Relaxed structures: Aea2 Si2CN4(100) on R-3c IrF3(10-14)

2 cells of Si2CN4(100) on 2 of IrF3(10-14), with [001] along [1-210]; the film is strained by +3.9% and +1.1% in the plane and −2.3% along its normal. The learned potential PET-MAD placed the film on the substrate, for up to three pairs of terminations. DFT then relaxed up to 6 Å on each side of the interface, with the rest of the substrate held and the rest of the film rigid, and the same atoms of each slab alone.

The interface (14 C, 84 F, 28 Ir, 56 N and 28 Si atoms), relaxed in r2SCAN+rVV10:
210
Lattice="4.8882 0 0 0 14.4805 0 0 0 50.4" pbc="T T F"
F 1.271 2.891 7.025
F 3.616 6.505 7.019
F 1.271 10.131 7.025
F 3.616 13.745 7.019
F 0.888 0.326 8.149
F 3.998 3.947 8.145
F 0.888 7.566 8.149
F 3.998 11.187 8.145
Ir 0.012 2.15 8.242
Ir 4.872 5.771 8.241
Ir 0.012 9.39 8.242
Ir 4.872 13.011 8.241
F 3.28 1.281 9.171
F 1.603 4.903 9.175
F 3.28 8.521 9.171
F 1.603 12.144 9.175
F 0.76 2.381 10.071
F 4.125 6.006 10.068
F 0.76 9.622 10.071
F 4.125 13.246 10.068
Ir 2.437 1.646 10.946
F 3.308 3.455 10.935
Ir 2.449 5.267 10.946
F 1.577 7.075 10.931
Ir 2.437 8.886 10.946
F 3.308 10.695 10.935
Ir 2.449 12.507 10.946
F 1.577 14.315 10.931
F 4.084 0.902 11.825
F 0.804 4.521 11.825
F 4.084 8.142 11.825
F 0.804 11.762 11.825
F 1.655 2.024 12.772
F 3.234 5.644 12.772
F 1.655 9.264 12.772
F 3.234 12.884 12.772
Ir 0 1.28 13.629
F 4.023 3.09 13.629
Ir 0 4.9 13.629
F 0.865 6.71 13.629
Ir 0 8.52 13.629
F 4.023 10.33 13.629
Ir 0 12.14 13.629
F 0.865 13.95 13.629
F 3.234 0.536 14.485
F 1.655 4.156 14.485
F 3.234 7.776 14.485
F 1.655 11.396 14.485
F 0.789 1.704 15.424
F 4.099 5.324 15.424
F 0.789 8.944 15.424
F 4.099 12.564 15.424
Ir 2.444 0.96 16.28
F 3.309 2.77 16.28
Ir 2.444 4.58 16.28
F 1.579 6.39 16.28
Ir 2.444 8.2 16.28
F 3.309 10.01 16.28
Ir 2.444 11.82 16.28
F 1.579 13.63 16.28
F 4.099 0.216 17.136
F 0.789 3.836 17.136
F 4.099 7.456 17.136
F 0.789 11.076 17.136
F 1.655 1.384 18.075
F 3.234 5.004 18.075
F 1.655 8.624 18.075
F 3.234 12.244 18.075
Ir 0 0.64 18.931
F 4.023 2.45 18.931
Ir 0 4.26 18.931
F 0.865 6.07 18.931
Ir 0 7.88 18.931
F 4.023 9.69 18.931
Ir 0 11.5 18.931
F 0.865 13.31 18.931
F 1.655 3.516 19.788
F 3.234 7.136 19.788
F 1.655 10.756 19.788
F 3.234 14.376 19.788
F 0.749 1.076 20.719
F 4.093 4.616 20.735
F 0.819 8.275 20.727
F 4.076 11.922 20.719
F 3.307 9.357 21.517
Ir 2.372 0.255 21.582
F 3.241 2.067 21.618
Ir 2.44 3.908 21.647
Ir 2.487 7.522 21.582
Ir 2.418 11.165 21.57
F 1.509 12.938 21.574
F 1.62 5.728 21.654
F 4.162 6.772 22.391
F 0.753 10.419 22.354
F 3.923 14.022 22.509
F 0.743 3.362 22.573
F 1.541 0.446 23.363
F 1.782 7.833 23.418
F 3.155 11.624 23.369
F 3.232 4.3 23.469
F 4.059 8.969 23.989
F 4.213 1.736 24.079
Ir 4.81 10.781 24.154
Ir 0.091 7.238 24.254
F 0.691 12.585 24.433
Ir 0.013 3.517 24.455
F 0.844 5.379 24.591
Ir 4.837 14.421 24.628
F 1.532 9.98 24.808
F 1.636 2.816 25.218
F 3.27 6.765 25.31
F 3.96 11.048 25.834
N 3.382 0.271 26.017
N 0.617 7.674 26.156
Si 1.636 14.4 26.283
N 4.112 3.129 26.462
Si 4.04 7.074 26.777
C 4.042 4.291 26.908
N 1.614 12.826 26.977
Si 4.127 1.383 27.129
C 1.514 11.623 27.097
Si 1.466 8.739 27.231
N 3.999 5.424 27.321
N 1.387 10.442 27.329
N 0.908 1.06 27.402
N 3.119 8.292 27.511
N 3.33 1.163 28.686
N 0.675 8.229 28.727
Si 1.632 1.526 28.892
Si 3.941 8.804 28.977
N 1.413 3.207 29.203
C 1.424 4.405 29.413
N 3.818 10.471 29.351
C 3.845 11.685 29.443
N 1.396 5.599 29.612
N 3.839 12.894 29.559
Si 4.044 0.096 29.893
Si 1.536 7.289 29.913
N 0.837 0.506 30.072
N 3.196 7.737 30.115
N 3.248 0.49 31.415
N 0.804 7.731 31.415
Si 1.563 0.088 31.588
Si 4.007 7.328 31.588
N 3.795 5.641 31.913
N 1.351 12.882 31.913
C 3.81 4.442 32.075
C 1.365 11.682 32.075
N 3.792 3.242 32.233
N 1.347 10.482 32.233
Si 4.008 1.559 32.567
Si 1.564 8.799 32.567
N 0.801 1.153 32.741
N 3.245 8.393 32.741
N 3.245 1.149 34.074
N 0.8 8.39 34.074
Si 1.563 1.559 34.25
Si 4.007 8.799 34.25
N 1.34 3.242 34.583
N 3.784 10.482 34.583
C 1.367 4.442 34.736
C 3.812 11.682 34.736
N 1.343 5.641 34.905
N 3.787 12.881 34.905
Si 4.008 0.085 35.227
Si 1.563 7.325 35.227
N 0.802 0.492 35.401
N 3.246 7.732 35.401
N 3.248 0.49 36.739
N 0.804 7.731 36.739
Si 1.563 0.088 36.911
Si 4.007 7.328 36.911
N 3.795 5.641 37.236
N 1.351 12.882 37.236
C 3.81 4.442 37.399
C 1.365 11.682 37.399
N 3.792 3.242 37.557
N 1.347 10.482 37.557
Si 4.008 1.559 37.89
Si 1.564 8.799 37.89
N 0.801 1.153 38.064
N 3.245 8.393 38.064
N 3.239 1.142 39.395
N 0.794 8.382 39.395
Si 1.562 1.551 39.575
Si 4.006 8.792 39.575
N 1.357 3.236 39.939
N 3.801 10.476 39.939
C 1.381 4.441 40.085
C 3.825 11.681 40.085
N 1.36 5.646 40.244
N 3.804 12.886 40.244
Si 4.003 0.086 40.557
Si 1.559 7.326 40.557
N 0.793 0.512 40.736
N 3.238 7.752 40.736
N 3.238 0.597 42.065
N 0.794 7.837 42.065
Si 1.549 0.246 42.327
Si 3.993 7.486 42.327
N 3.893 5.759 42.635
N 1.449 12.999 42.635
C 3.858 4.565 42.705
C 1.414 11.805 42.705
Si 4.267 1.755 42.817
N 3.737 3.341 42.753
Si 1.822 8.995 42.817
N 1.293 10.581 42.753
N 0.805 1.278 43.41
N 3.25 8.518 43.41

The strained slab of Aea2 Si2CN4(100) alone (14 C, 56 N and 28 Si atoms), relaxed in r2SCAN+rVV10:
98
Lattice="4.8882 0 0 0 14.4805 0 0 0 30.72" pbc="T T F"
N 3.214 0.424 6.682
N 0.77 7.664 6.682
N 3.746 5.559 7.307
Si 4.239 7.151 7.263
N 1.302 12.799 7.306
Si 1.795 14.391 7.263
C 3.83 4.337 7.394
C 1.386 11.577 7.394
N 3.859 3.143 7.49
N 1.414 10.383 7.491
Si 3.966 1.42 7.786
Si 1.522 8.66 7.786
N 0.766 1.051 8.047
N 3.211 8.292 8.047
N 3.21 1.142 9.374
N 0.766 8.382 9.374
Si 1.533 1.566 9.551
Si 3.977 8.806 9.551
N 1.323 3.243 9.871
N 3.767 10.484 9.871
C 1.346 4.451 10.021
C 3.79 11.691 10.021
N 1.327 5.657 10.167
N 3.772 12.897 10.167
Si 3.976 0.099 10.53
Si 1.532 7.34 10.53
N 0.766 0.51 10.713
N 3.21 7.75 10.713
N 3.215 0.494 12.044
N 0.771 7.734 12.044
Si 1.53 0.092 12.216
Si 3.974 7.332 12.216
N 3.761 5.645 12.541
N 1.317 12.885 12.541
C 3.776 4.445 12.704
C 1.332 11.685 12.704
N 3.759 3.246 12.862
N 1.314 10.486 12.862
Si 3.975 1.562 13.195
Si 1.531 8.802 13.195
N 0.768 1.157 13.369
N 3.212 8.397 13.369
N 3.212 1.153 14.703
N 0.767 8.393 14.703
Si 1.529 1.563 14.879
Si 3.974 8.803 14.879
N 1.307 3.246 15.212
N 3.751 10.486 15.212
C 1.334 4.446 15.365
C 3.778 11.686 15.365
N 1.31 5.644 15.534
N 3.754 12.885 15.534
Si 3.974 0.088 15.856
Si 1.53 7.329 15.856
N 0.769 0.495 16.029
N 3.213 7.736 16.029
N 3.215 0.494 17.367
N 0.771 7.734 17.367
Si 1.53 0.092 17.54
Si 3.974 7.332 17.54
N 3.761 5.645 17.865
N 1.317 12.885 17.865
C 3.776 4.445 18.027
C 1.332 11.685 18.027
N 3.759 3.246 18.186
N 1.314 10.486 18.186
Si 3.975 1.562 18.519
Si 1.531 8.802 18.519
N 0.768 1.157 18.693
N 3.212 8.397 18.693
N 3.205 1.145 20.023
N 0.761 8.386 20.023
Si 1.528 1.555 20.204
Si 3.973 8.795 20.204
N 1.324 3.239 20.567
N 3.768 10.48 20.567
C 1.347 4.445 20.714
C 3.792 11.685 20.714
N 1.327 5.649 20.872
N 3.771 12.89 20.872
Si 3.97 0.089 21.186
Si 1.526 7.33 21.186
N 0.76 0.515 21.365
N 3.204 7.756 21.365
N 3.205 0.6 22.694
N 0.761 7.84 22.694
Si 1.516 0.25 22.956
Si 3.96 7.49 22.956
C 3.825 4.568 23.334
N 3.86 5.762 23.263
C 1.381 11.808 23.334
N 1.415 13.003 23.263
Si 4.234 1.759 23.445
N 3.704 3.344 23.382
Si 1.789 8.999 23.445
N 1.26 10.585 23.382
N 0.772 1.281 24.039
N 3.216 8.521 24.039

The interface (14 C, 84 F, 28 Ir, 56 N and 28 Si atoms), relaxed in r2SCAN+rVV10:
210
Lattice="4.8882 0 0 0 14.4805 0 0 0 50.4" pbc="T T F"
F 0.824 5.048 6.769
F 0.824 12.288 6.769
F 3.458 6.458 7.463
F 3.458 13.698 7.463
F 3.98 3.788 8.329
F 3.98 11.029 8.329
F 0.859 0.142 8.367
Ir 4.85 1.953 8.416
Ir 4.877 5.587 8.378
F 0.859 7.382 8.367
Ir 4.85 9.193 8.416
Ir 4.877 12.827 8.378
F 3.122 1.358 9.196
F 3.122 8.598 9.196
F 1.615 4.792 9.319
F 1.615 12.032 9.319
F 0.802 2.412 10.179
F 4.02 6.077 10.171
F 0.802 9.652 10.179
F 4.02 13.318 10.171
Ir 2.428 1.655 11.068
F 3.307 3.461 11.079
Ir 2.432 5.265 11.081
F 1.56 7.078 11.072
Ir 2.428 8.895 11.068
F 3.307 10.702 11.079
Ir 2.432 12.505 11.081
F 1.56 14.318 11.072
F 4.084 0.905 11.945
F 4.084 8.145 11.945
F 0.795 4.486 11.954
F 0.795 11.726 11.954
F 1.655 2.024 12.893
F 3.234 5.644 12.893
F 1.655 9.264 12.893
F 3.234 12.884 12.893
Ir 0 1.28 13.75
F 4.023 3.09 13.75
Ir 0 4.9 13.75
F 0.865 6.71 13.75
Ir 0 8.52 13.75
F 4.023 10.33 13.75
Ir 0 12.14 13.75
F 0.865 13.95 13.75
F 3.234 0.536 14.606
F 1.655 4.156 14.606
F 3.234 7.776 14.606
F 1.655 11.396 14.606
F 0.789 1.704 15.545
F 4.099 5.324 15.545
F 0.789 8.944 15.545
F 4.099 12.564 15.545
Ir 2.444 0.96 16.401
F 3.309 2.77 16.401
Ir 2.444 4.58 16.401
F 1.579 6.39 16.401
Ir 2.444 8.2 16.401
F 3.309 10.01 16.401
Ir 2.444 11.82 16.401
F 1.579 13.63 16.401
F 4.099 0.216 17.258
F 0.789 3.836 17.258
F 4.099 7.456 17.258
F 0.789 11.076 17.258
F 1.655 1.384 18.196
F 3.234 5.004 18.196
F 1.655 8.624 18.196
F 3.234 12.244 18.196
Ir 0 0.64 19.052
F 4.023 2.45 19.052
Ir 0 4.26 19.052
F 0.865 6.07 19.052
Ir 0 7.88 19.052
F 4.023 9.69 19.052
Ir 0 11.5 19.052
F 0.865 13.31 19.052
F 1.655 3.516 19.909
F 3.234 7.136 19.909
F 1.655 10.756 19.909
F 3.234 14.376 19.909
F 0.852 0.988 20.837
F 0.744 8.315 20.835
F 4.046 11.914 20.848
F 4.158 4.703 20.85
F 1.6 5.675 21.649
Ir 2.537 3.904 21.69
Ir 2.377 7.513 21.687
F 3.192 9.348 21.72
Ir 2.362 11.181 21.711
F 1.571 13.012 21.742
Ir 2.514 0.3 21.778
F 3.405 2.099 21.761
F 0.882 3.113 22.457
F 0.697 10.429 22.512
F 3.968 6.795 22.556
F 4.119 14.27 22.861
F 3.485 4.338 23.435
F 1.444 7.852 23.393
F 3.05 11.628 23.512
F 1.814 0.598 23.581
Ir 0.337 3.64 24.309
F 3.942 8.851 24.33
Ir 4.661 10.72 24.304
F 0.507 12.551 24.312
F 1.085 5.493 24.351
F 4.427 1.857 24.662
Ir 4.875 7.131 24.655
Ir 0.042 14.446 24.805
F 1.959 2.929 24.968
F 1.365 9.968 25.005
F 3.687 11.023 25.907
F 0.015 4.106 26.114
N 3.91 6.682 26.29
N 1.316 14.119 26.255
Si 3.113 0.062 26.426
Si 0.505 7.511 26.811
N 3.074 1.666 27.091
C 2.99 2.865 27.275
C 0.742 10.267 27.436
Si 3.007 5.755 27.516
N 0.574 9.059 27.472
N 0.939 11.455 27.48
Si 0.589 13.133 27.544
N 2.907 4.044 27.562
N 1.395 6.34 27.699
N 3.789 13.485 27.657
N 3.81 6.387 28.961
N 1.364 13.679 28.991
Si 0.589 5.962 29.215
Si 3.027 13.208 29.196
C 0.744 3.11 29.717
N 0.734 4.322 29.658
C 3.2 10.343 29.719
N 3.215 11.558 29.663
N 0.791 1.903 29.797
N 3.225 9.131 29.793
Si 0.586 0.234 30.144
Si 3.036 7.452 30.124
N 1.358 7.054 30.32
N 3.799 14.301 30.31
N 3.796 7.067 31.648
N 1.352 14.307 31.648
Si 3.038 0.229 31.82
Si 0.594 7.469 31.82
N 3.25 1.916 32.145
N 0.806 9.156 32.145
C 3.235 3.116 32.308
C 0.791 10.356 32.308
N 3.253 4.315 32.466
N 0.809 11.555 32.466
Si 3.037 5.999 32.799
Si 0.593 13.239 32.799
N 1.355 6.404 32.974
N 3.799 13.645 32.974
N 3.8 6.408 34.307
N 1.356 13.648 34.307
Si 0.594 5.998 34.483
Si 3.038 13.238 34.483
N 0.816 4.315 34.816
N 3.26 11.556 34.816
C 0.789 3.115 34.969
C 3.233 10.356 34.969
N 0.814 1.917 35.138
N 3.258 9.157 35.138
Si 0.593 0.232 35.46
Si 3.037 7.473 35.46
N 1.355 7.066 35.633
N 3.799 14.306 35.633
N 3.796 7.067 36.971
N 1.352 14.307 36.971
Si 3.038 0.229 37.144
Si 0.594 7.469 37.144
N 3.25 1.916 37.469
N 0.806 9.156 37.469
C 3.235 3.116 37.632
C 0.791 10.356 37.632
N 3.253 4.315 37.79
N 0.809 11.555 37.79
Si 3.037 5.999 38.123
Si 0.593 13.239 38.123
N 1.355 6.404 38.297
N 3.799 13.645 38.297
N 3.806 6.415 39.627
N 1.362 13.656 39.627
Si 0.595 6.006 39.808
Si 3.039 13.246 39.808
N 0.8 4.321 40.171
N 3.244 11.562 40.171
C 0.776 3.116 40.318
C 3.22 10.357 40.318
N 0.796 1.911 40.477
N 3.24 9.152 40.477
Si 0.597 0.231 40.79
Si 3.041 7.471 40.79
N 1.363 7.046 40.969
N 3.807 14.286 40.969
N 3.806 6.961 42.298
N 1.362 14.201 42.298
Si 3.051 0.071 42.56
Si 0.607 7.311 42.56
N 3.152 1.799 42.867
C 3.187 2.993 42.938
N 0.708 9.039 42.867
C 0.743 10.233 42.938
N 3.308 4.217 42.986
Si 2.778 5.802 43.05
N 0.864 11.457 42.986
Si 0.334 13.043 43.05
N 1.351 6.28 43.643
N 3.795 13.52 43.643

The interface (14 C, 84 F, 28 Ir, 56 N and 28 Si atoms), relaxed in r2SCAN+rVV10:
210
Lattice="4.8882 0 0 0 14.4805 0 0 0 50.4" pbc="T T F"
F 4.47 1.744 6.558
F 0.384 5.361 6.555
F 4.47 8.985 6.558
F 0.384 12.601 6.555
F 0.892 0.145 8.331
F 3.981 3.764 8.341
F 0.892 7.385 8.331
F 3.981 11.004 8.341
Ir 4.884 1.946 8.379
Ir 4.88 5.565 8.38
Ir 4.884 9.186 8.379
Ir 4.88 12.805 8.38
F 3.294 1.272 9.385
F 1.597 4.901 9.384
F 3.294 8.512 9.385
F 1.597 12.142 9.384
F 0.8 2.373 10.258
F 4.088 5.992 10.26
F 0.8 9.614 10.258
F 4.088 13.232 10.26
Ir 2.45 1.666 11.17
F 3.306 3.479 11.158
Ir 2.436 5.286 11.17
F 1.58 7.099 11.156
Ir 2.45 8.906 11.17
F 3.306 10.719 11.158
Ir 2.436 12.526 11.17
F 1.58 14.339 11.156
F 4.091 0.898 12.04
F 0.796 4.516 12.04
F 4.091 8.138 12.04
F 0.796 11.757 12.04
F 1.655 2.024 12.984
F 3.234 5.644 12.984
F 1.655 9.264 12.984
F 3.234 12.884 12.984
Ir 0 1.28 13.84
F 4.023 3.09 13.84
Ir 0 4.9 13.84
F 0.865 6.71 13.84
Ir 0 8.52 13.84
F 4.023 10.33 13.84
Ir 0 12.14 13.84
F 0.865 13.95 13.84
F 3.234 0.536 14.697
F 1.655 4.156 14.697
F 3.234 7.776 14.697
F 1.655 11.396 14.697
F 0.789 1.704 15.635
F 4.099 5.324 15.635
F 0.789 8.944 15.635
F 4.099 12.564 15.635
Ir 2.444 0.96 16.491
F 3.309 2.77 16.491
Ir 2.444 4.58 16.491
F 1.579 6.39 16.491
Ir 2.444 8.2 16.491
F 3.309 10.01 16.491
Ir 2.444 11.82 16.491
F 1.579 13.63 16.491
F 4.099 0.216 17.348
F 0.789 3.836 17.348
F 4.099 7.456 17.348
F 0.789 11.076 17.348
F 1.655 1.384 18.286
F 3.234 5.004 18.286
F 1.655 8.624 18.286
F 3.234 12.244 18.286
Ir 0 0.64 19.143
F 4.023 2.45 19.143
Ir 0 4.26 19.143
F 0.865 6.07 19.143
Ir 0 7.88 19.143
F 4.023 9.69 19.143
Ir 0 11.5 19.143
F 0.865 13.31 19.143
F 1.655 3.516 19.999
F 3.234 7.136 19.999
F 1.655 10.756 19.999
F 3.234 14.376 19.999
F 0.804 1.024 20.942
F 3.957 4.647 20.927
F 0.826 8.275 20.909
F 4.223 11.978 20.945
Ir 2.625 11.113 21.733
F 1.741 12.916 21.711
Ir 2.463 0.308 21.831
Ir 2.259 3.951 21.826
F 1.424 5.765 21.813
Ir 2.427 7.5 21.823
F 3.407 9.261 21.806
F 3.184 2.171 21.896
F 0.968 10.317 22.455
F 0.585 3.231 22.712
F 4.171 14.188 22.73
F 3.94 6.743 22.937
F 3.684 11.515 23.459
F 1.643 0.747 23.614
F 1.55 7.89 23.56
F 2.805 4.391 23.682
F 1.185 12.743 24.241
Ir 0.48 10.886 24.344
Ir 4.386 3.544 24.483
F 0.516 5.291 24.596
F 4.394 9.134 24.551
Ir 0.054 14.36 24.592
F 3.801 1.602 24.676
Ir 0.031 7.222 24.719
F 1.237 2.854 25.197
F 2.411 10.475 25.341
F 3.364 13.63 25.441
N 3.327 3.874 26.222
F 1.213 7.77 26.154
N 0.072 11.312 26.238
N 3.796 6.709 26.504
Si 3.432 10.707 26.608
N 0.852 14.066 26.587
Si 1.772 3.402 26.655
C 3.609 7.896 26.889
C 1.209 0.717 26.98
Si 3.997 5.066 27.192
N 3.473 9.048 27.189
Si 0.995 12.357 27.209
N 1.481 1.824 27.37
N 0.796 4.666 27.401
N 2.64 11.909 27.542
N 3.137 4.875 28.734
N 0.334 12.132 28.796
Si 1.439 5.265 28.91
Si 3.537 12.509 28.94
N 1.176 6.946 29.191
N 3.334 14.213 29.192
C 3.488 0.924 29.404
C 1.132 8.156 29.352
N 1.05 9.358 29.519
N 3.594 2.119 29.598
Si 3.807 3.804 29.935
Si 1.215 11.051 29.893
N 0.6 4.228 30.081
N 2.887 11.459 30.139
N 2.976 4.206 31.431
N 0.532 11.447 31.431
Si 1.291 3.804 31.604
Si 3.735 11.044 31.604
N 1.078 2.117 31.929
N 3.522 9.357 31.929
C 1.093 0.917 32.092
C 3.537 8.157 32.092
N 3.519 6.958 32.25
N 1.075 14.198 32.25
Si 3.736 5.274 32.583
Si 1.291 12.515 32.583
N 0.529 4.869 32.757
N 2.973 12.109 32.757
N 2.972 4.865 34.091
N 0.528 12.106 34.091
Si 1.29 5.275 34.266
Si 3.734 12.515 34.266
N 1.068 6.958 34.599
N 3.512 14.198 34.599
C 3.539 0.917 34.752
C 1.095 8.158 34.752
N 3.515 2.116 34.922
N 1.071 9.357 34.922
Si 3.735 3.801 35.243
Si 1.291 11.041 35.243
N 0.53 4.207 35.417
N 2.974 11.448 35.417
N 2.976 4.206 36.755
N 0.532 11.447 36.755
Si 1.291 3.804 36.928
Si 3.735 11.044 36.928
N 1.078 2.117 37.253
N 3.522 9.357 37.253
C 1.093 0.917 37.415
C 3.537 8.157 37.415
N 3.519 6.958 37.574
N 1.075 14.198 37.574
Si 3.736 5.274 37.907
Si 1.291 12.515 37.907
N 0.529 4.869 38.081
N 2.973 12.109 38.081
N 2.966 4.858 39.411
N 0.522 12.098 39.411
Si 1.289 5.267 39.591
Si 3.733 12.508 39.591
N 1.085 6.952 39.955
N 3.529 14.192 39.955
C 3.552 0.917 40.102
C 1.108 8.157 40.102
N 3.532 2.121 40.26
N 1.088 9.362 40.26
Si 3.731 3.802 40.574
Si 1.287 11.042 40.574
N 0.521 4.228 40.752
N 2.965 11.468 40.752
N 2.966 4.313 42.082
N 0.522 11.553 42.082
Si 1.277 3.962 42.344
Si 3.721 11.202 42.344
C 1.141 1.04 42.722
N 1.176 2.234 42.651
C 3.586 8.28 42.722
N 3.62 9.475 42.651
Si 3.994 5.471 42.833
N 3.465 7.057 42.769
Si 1.55 12.711 42.833
N 1.021 14.297 42.769
N 0.533 4.993 43.426
N 2.977 12.234 43.426
